Relaxed structures: Fm-3m LaN(100) on P63/m Si3N4(10-10)

6 cells of LaN(100) on 4 of Si3N4(10-10), with [011] along [1-210]; the film is strained by +3.5% and +1.6% in the plane and −1.3% along its normal. The learned potential PET-MAD placed the film on the substrate, for up to three pairs of terminations. DFT then relaxed up to 6 Å on each side of the interface, with the rest of the substrate held and the rest of the film rigid, and the same atoms of each slab alone.

The interface (54 La, 150 N and 72 Si atoms), relaxed in r2SCAN+rVV10:
276
Lattice="0 7.5971 0 -11.6109 0 0 0 0 53.76" pbc="T T F"
N -9.431 3.792 6.554
N -6.529 3.792 6.554
N -3.626 3.792 6.554
N -0.723 3.792 6.554
N -9.435 6.566 6.672
N -6.533 6.566 6.672
N -3.63 6.566 6.672
N -0.727 6.566 6.672
Si -10.887 7.366 6.734
Si -7.984 7.366 6.734
Si -5.082 7.366 6.734
Si -2.179 7.366 6.734
N -10.886 1.39 6.856
N -7.983 1.39 6.856
N -5.08 1.39 6.856
N -2.178 1.39 6.856
Si -9.434 2.332 7.26
Si -6.531 2.332 7.26
Si -3.629 2.332 7.26
Si -0.726 2.332 7.26
Si -9.433 5.009 7.628
Si -6.53 5.009 7.628
Si -3.628 5.009 7.628
Si -0.725 5.009 7.628
N -10.885 5.274 8.583
N -7.982 5.274 8.583
N -5.079 5.274 8.583
N -2.177 5.274 8.583
N -9.434 2.349 9.017
N -6.531 2.349 9.017
N -3.628 2.349 9.017
N -0.725 2.349 9.017
Si -10.885 2.409 9.959
Si -7.982 2.409 9.959
Si -5.079 2.409 9.959
Si -2.177 2.409 9.959
Si -10.887 5.399 10.32
Si -7.984 5.399 10.32
Si -5.081 5.399 10.32
Si -2.179 5.399 10.32
N -9.436 6.233 10.762
N -6.533 6.233 10.762
N -3.63 6.233 10.762
N -0.728 6.233 10.762
N -10.886 1.015 10.978
N -7.983 1.015 10.978
N -5.08 1.015 10.978
N -2.177 1.015 10.978
N -10.886 3.803 10.984
N -7.983 3.803 10.984
N -5.08 3.803 10.984
N -2.177 3.803 10.984
Si -9.434 0.215 11.471
Si -6.531 0.215 11.471
Si -3.628 0.215 11.471
Si -0.726 0.215 11.471
Si -10.885 3.583 12.706
Si -7.982 3.583 12.706
Si -5.08 3.583 12.706
Si -2.177 3.583 12.706
N -9.434 0 13.185
N -6.531 0 13.185
N -3.628 0 13.185
N -0.726 0 13.185
N -9.434 2.776 13.206
N -6.531 2.776 13.206
N -3.628 2.776 13.206
N -0.726 2.776 13.206
N -10.885 5.169 13.407
N -7.982 5.169 13.407
N -5.08 5.169 13.407
N -2.177 5.169 13.407
Si -9.434 6.005 13.856
Si -6.531 6.005 13.856
Si -3.628 6.005 13.856
Si -0.726 6.005 13.856
Si -9.434 1.377 14.229
Si -6.531 1.377 14.229
Si -3.628 1.377 14.229
Si -0.726 1.377 14.229
N -10.885 1.406 15.177
N -7.982 1.406 15.177
N -5.08 1.406 15.177
N -2.177 1.406 15.177
N -9.434 6.191 15.579
N -6.531 6.191 15.579
N -3.628 6.191 15.579
N -0.726 6.191 15.579
Si -10.885 6.22 16.528
Si -7.982 6.22 16.528
Si -5.08 6.22 16.528
Si -2.177 6.22 16.528
Si -10.885 1.592 16.9
Si -7.982 1.592 16.9
Si -5.08 1.592 16.9
Si -2.177 1.592 16.9
N -9.434 2.428 17.35
N -6.531 2.428 17.35
N -3.628 2.428 17.35
N -0.726 2.428 17.35
N -10.885 0 17.571
N -7.982 0 17.571
N -5.08 0 17.571
N -2.177 0 17.571
N -10.885 4.821 17.551
N -7.982 4.821 17.551
N -5.08 4.821 17.551
N -2.177 4.821 17.551
Si -9.434 4.014 18.05
Si -6.531 4.014 18.05
Si -3.628 4.014 18.05
Si -0.726 4.014 18.05
Si -10.885 7.382 19.286
Si -7.982 7.382 19.286
Si -5.08 7.382 19.286
Si -2.177 7.382 19.286
N -9.436 3.821 19.766
N -6.531 3.826 19.76
N -3.627 3.822 19.766
N -0.726 3.807 19.782
N -9.43 6.583 19.808
N -6.531 6.591 19.841
N -3.632 6.583 19.808
N -0.726 6.577 19.79
N -10.895 1.383 19.933
N -7.993 1.391 19.917
N -5.069 1.391 19.917
N -2.167 1.383 19.933
Si -6.531 2.21 20.343
Si -9.453 2.211 20.386
Si -3.61 2.211 20.386
Si -0.726 2.2 20.44
Si -9.445 5.184 20.843
Si -3.617 5.184 20.843
Si -0.726 5.189 20.833
Si -6.531 5.169 20.856
N -10.896 5.241 21.801
N -7.994 5.198 21.82
N -5.069 5.197 21.821
N -2.166 5.241 21.802
N -6.531 2.341 22.046
N -9.471 2.357 22.091
N -3.592 2.358 22.091
N -0.726 2.289 22.167
Si -8 2.385 22.972
Si -5.062 2.385 22.972
Si -10.881 2.38 23.123
Si -2.182 2.38 23.122
Si -8.051 5.097 23.587
Si -5.012 5.096 23.588
Si -10.911 5.226 23.558
Si -2.151 5.225 23.558
Si -6.531 7.589 23.636
N -7.964 0.789 23.718
N -5.098 0.788 23.715
N -6.531 5.965 24.035
N -9.44 6.045 24.107
N -3.623 6.045 24.107
N -0.726 6.113 24.146
N -10.819 0.928 24.158
N -2.244 0.928 24.157
N -7.968 3.534 24.175
N -5.094 3.533 24.175
N -10.853 3.675 24.194
N -2.209 3.675 24.194
Si -9.296 0.118 24.632
Si -3.767 0.118 24.631
Si -0.726 0.177 24.753
La -6.533 2.93 26.102
N -8.954 0.273 26.3
N -4.11 0.273 26.298
La -10.517 2.405 26.404
La -2.549 2.405 26.403
N -0.727 0.331 26.468
La -10.377 5.782 26.76
La -2.696 5.782 26.761
La -6.537 6.231 26.877
N -0.727 3.93 27.034
N -8.219 4.535 26.972
N -4.851 4.536 26.972
La -0.732 0.314 29.151
La -8.51 0.388 29.224
La -4.565 0.389 29.224
N -10.308 2.299 29.236
N -2.759 2.299 29.235
N -10.463 6.208 29.175
N -2.605 6.206 29.176
N -6.532 2.292 29.31
La -8.43 4.035 29.281
La -4.642 4.035 29.281
La -0.731 4.047 29.331
N -6.535 6.36 29.297
N -8.471 0.363 31.832
N -4.601 0.363 31.832
N -0.731 0.363 31.832
La -10.406 2.262 31.832
La -6.536 2.262 31.832
La -2.666 2.262 31.832
N -8.471 4.161 31.832
N -4.601 4.161 31.832
N -0.731 4.161 31.832
La -10.406 6.06 31.832
La -6.536 6.06 31.832
La -2.666 6.06 31.832
La -8.471 0.363 34.444
La -4.601 0.363 34.444
La -0.731 0.363 34.444
N -10.406 2.262 34.444
N -6.536 2.262 34.444
N -2.666 2.262 34.444
La -8.471 4.161 34.444
La -4.601 4.161 34.444
La -0.731 4.161 34.444
N -10.406 6.06 34.444
N -6.536 6.06 34.444
N -2.666 6.06 34.444
N -8.471 0.363 37.056
N -4.601 0.363 37.056
N -0.731 0.363 37.056
La -10.406 2.262 37.056
La -6.536 2.262 37.056
La -2.666 2.262 37.056
N -8.471 4.161 37.056
N -4.601 4.161 37.056
N -0.731 4.161 37.056
La -10.406 6.06 37.056
La -6.536 6.06 37.056
La -2.666 6.06 37.056
La -8.471 0.363 39.667
La -4.601 0.363 39.667
La -0.731 0.363 39.667
N -10.406 2.262 39.667
N -6.536 2.262 39.667
N -2.666 2.262 39.667
La -8.471 4.161 39.667
La -4.601 4.161 39.667
La -0.731 4.161 39.667
N -10.406 6.06 39.667
N -6.536 6.06 39.667
N -2.666 6.06 39.667
N -8.471 0.363 42.279
N -4.601 0.363 42.279
N -0.731 0.363 42.279
La -10.406 2.262 42.279
La -6.536 2.262 42.279
La -2.666 2.262 42.279
N -8.471 4.161 42.279
N -4.601 4.161 42.279
N -0.731 4.161 42.279
La -10.406 6.06 42.279
La -6.536 6.06 42.279
La -2.666 6.06 42.279
La -8.446 0.359 44.824
La -4.576 0.359 44.824
La -0.706 0.359 44.824
La -8.446 4.158 44.824
La -4.576 4.158 44.824
La -0.706 4.158 44.824
N -10.405 2.274 44.881
N -6.535 2.274 44.881
N -2.664 2.274 44.881
N -10.405 6.073 44.881
N -6.535 6.073 44.881
N -2.664 6.073 44.881
N -8.743 0.328 47.228
N -4.873 0.328 47.228
N -1.003 0.328 47.228
N -8.743 4.127 47.228
N -4.873 4.127 47.228
N -1.003 4.127 47.228
La -10.319 2.271 47.317
La -6.449 2.271 47.317
La -2.578 2.271 47.317
La -10.319 6.07 47.317
La -6.449 6.07 47.317
La -2.578 6.07 47.317

The strained slab of Fm-3m LaN(100) alone (54 La and 54 N atoms), relaxed in r2SCAN+rVV10:
108
Lattice="0 7.5971 0 -11.6109 0 0 0 0 33.6" pbc="T T F"
La -10.312 2.283 6.451
La -6.442 2.307 6.451
La -2.571 2.285 6.451
La -10.312 6.081 6.451
La -6.442 6.106 6.451
La -2.572 6.083 6.451
N -8.764 0.38 6.587
N -4.894 0.403 6.587
N -1.024 0.391 6.587
N -8.764 4.178 6.587
N -4.894 4.202 6.587
N -1.024 4.189 6.587
N -10.411 2.288 8.895
N -6.541 2.301 8.895
N -2.67 2.291 8.895
N -10.411 6.086 8.895
N -6.541 6.099 8.895
N -2.671 6.09 8.896
La -8.432 0.391 8.962
La -4.561 0.393 8.962
La -0.691 0.386 8.962
La -8.432 4.19 8.962
La -4.561 4.191 8.962
La -0.691 4.185 8.962
N -8.474 0.391 11.578
N -4.604 0.391 11.578
N -0.733 0.391 11.578
La -10.409 2.291 11.578
La -6.539 2.291 11.578
La -2.668 2.291 11.578
N -8.474 4.19 11.578
N -4.604 4.19 11.578
N -0.733 4.19 11.578
La -10.409 6.089 11.578
La -6.539 6.089 11.578
La -2.668 6.089 11.578
La -8.474 0.391 14.19
La -4.604 0.391 14.19
La -0.733 0.391 14.19
N -10.409 2.291 14.19
N -6.539 2.291 14.19
N -2.668 2.291 14.19
La -8.474 4.19 14.19
La -4.604 4.19 14.19
La -0.733 4.19 14.19
N -10.409 6.089 14.19
N -6.539 6.089 14.19
N -2.668 6.089 14.19
N -8.474 0.391 16.802
N -4.604 0.391 16.802
N -0.733 0.391 16.802
La -10.409 2.291 16.802
La -6.539 2.291 16.802
La -2.668 2.291 16.802
N -8.474 4.19 16.802
N -4.604 4.19 16.802
N -0.733 4.19 16.802
La -10.409 6.089 16.802
La -6.539 6.089 16.802
La -2.668 6.089 16.802
La -8.474 0.391 19.413
La -4.604 0.391 19.413
La -0.733 0.391 19.413
N -10.409 2.291 19.413
N -6.539 2.291 19.413
N -2.668 2.291 19.413
La -8.474 4.19 19.413
La -4.604 4.19 19.413
La -0.733 4.19 19.413
N -10.409 6.089 19.413
N -6.539 6.089 19.413
N -2.668 6.089 19.413
N -8.474 0.391 22.025
N -4.604 0.391 22.025
N -0.733 0.391 22.025
La -10.409 2.291 22.025
La -6.539 2.291 22.025
La -2.668 2.291 22.025
N -8.474 4.19 22.025
N -4.604 4.19 22.025
N -0.733 4.19 22.025
La -10.409 6.089 22.025
La -6.539 6.089 22.025
La -2.668 6.089 22.025
La -8.449 0.388 24.57
La -4.579 0.388 24.57
La -0.708 0.388 24.57
N -10.408 2.303 24.627
N -6.537 2.303 24.627
N -2.667 2.303 24.627
La -8.449 4.186 24.57
La -4.579 4.186 24.57
La -0.708 4.186 24.57
N -10.408 6.102 24.627
N -6.537 6.102 24.627
N -2.667 6.102 24.627
N -8.746 0.357 26.974
N -4.876 0.357 26.974
N -1.005 0.357 26.974
N -8.746 4.155 26.974
N -4.876 4.155 26.974
N -1.005 4.155 26.974
La -10.322 2.3 27.063
La -6.452 2.3 27.063
La -2.581 2.3 27.063
La -10.322 6.098 27.063
La -6.452 6.098 27.063
La -2.581 6.098 27.063
